Relaxed structures: Pm-3m LaAlO3(110) on Pn-3m SiC2N4(110)

3 cells of LaAlO3(110) on 1 of SiC2N4(110), with [1-11] along [001]; the film is strained by +1.6% and +1.6% in the plane and −0.6% along its normal. The learned potential PET-MAD placed the film on the substrate, for up to three pairs of terminations. DFT then relaxed up to 6 Å on each side of the interface, with the rest of the substrate held and the rest of the film rigid, and the same atoms of each slab alone.

The strained slab of Pm-3m LaAlO3(110) alone (21 Al, 21 La and 63 O atoms), relaxed in r2SCAN+rVV10:
105
Lattice="6.6394 0 0 0 9.3895 0 0 0 32" pbc="T T F"
O 0.487 1.991 7.046
O 2.7 5.121 7.046
O 4.913 8.251 7.046
O 4.587 1.439 7.992
La 2.397 2.987 7.965
O 0.161 4.568 7.993
La 4.61 6.117 7.966
O 2.375 7.699 7.992
La 0.184 9.247 7.966
Al 5.912 2.849 8.115
Al 1.485 5.98 8.115
Al 3.699 9.109 8.115
O 2.386 0.649 9.163
O 4.599 3.779 9.163
O 0.172 6.909 9.163
O 0.134 2.24 9.572
O 2.348 5.371 9.572
O 4.561 8.501 9.572
Al 1.352 1.379 10.683
La 4.645 1.398 10.703
O 2.485 2.925 10.669
La 0.22 4.527 10.703
Al 3.566 4.509 10.683
O 4.699 6.055 10.67
Al 5.779 7.639 10.683
La 2.432 7.658 10.702
O 0.272 9.185 10.67
O 2.521 0.553 11.937
O 4.734 3.682 11.937
O 0.308 6.812 11.937
O 0.323 2.107 12.106
O 2.536 5.237 12.106
O 4.749 8.367 12.106
O 4.673 1.378 13.347
La 2.46 2.944 13.348
Al 5.779 2.943 13.347
O 0.247 4.508 13.347
Al 1.352 6.073 13.347
La 4.673 6.074 13.348
O 2.46 7.638 13.347
La 0.247 9.203 13.348
Al 3.565 9.203 13.347
O 2.46 0.596 14.675
O 0.245 2.162 14.674
O 4.673 3.726 14.675
O 2.458 5.291 14.674
O 0.247 6.856 14.675
O 4.671 8.421 14.674
Al 1.352 1.379 16.001
La 4.673 1.379 16.001
O 2.46 2.943 16.001
La 0.247 4.508 16.001
Al 3.565 4.508 16.001
O 4.673 6.073 16.001
La 2.46 7.638 16.001
Al 5.779 7.638 16.001
O 0.247 9.203 16.001
O 2.458 0.597 17.327
O 0.247 2.161 17.328
O 4.671 3.726 17.327
O 2.46 5.291 17.328
O 0.245 6.856 17.327
O 4.673 8.421 17.328
O 4.673 1.378 18.654
La 2.46 2.944 18.655
Al 5.779 2.943 18.654
O 0.247 4.508 18.654
Al 1.352 6.073 18.654
La 4.673 6.074 18.655
O 2.46 7.638 18.654
La 0.247 9.203 18.655
Al 3.565 9.203 18.654
O 0.316 2.11 19.891
O 2.53 5.239 19.891
O 4.743 8.369 19.891
O 2.516 0.557 20.049
O 4.729 3.687 20.049
O 0.302 6.817 20.049
Al 1.354 1.378 21.31
La 4.646 1.403 21.291
O 2.484 2.926 21.313
La 0.22 4.533 21.291
Al 3.567 4.508 21.31
O 4.697 6.056 21.313
Al 5.78 7.638 21.31
La 2.433 7.663 21.291
O 0.271 9.186 21.313
O 0.142 2.235 22.427
O 2.355 5.365 22.427
O 4.568 8.494 22.427
O 2.392 0.643 22.814
O 4.605 3.773 22.814
O 0.179 6.903 22.814
Al 5.91 2.853 23.88
Al 1.484 5.982 23.88
Al 3.697 9.112 23.88
O 4.591 1.437 24.008
La 2.387 3 24.014
O 0.164 4.567 24.008
La 4.6 6.13 24.014
O 2.378 7.696 24.008
La 0.174 9.259 24.014
O 0.493 1.986 24.954
O 2.706 5.116 24.954
O 4.92 8.245 24.954
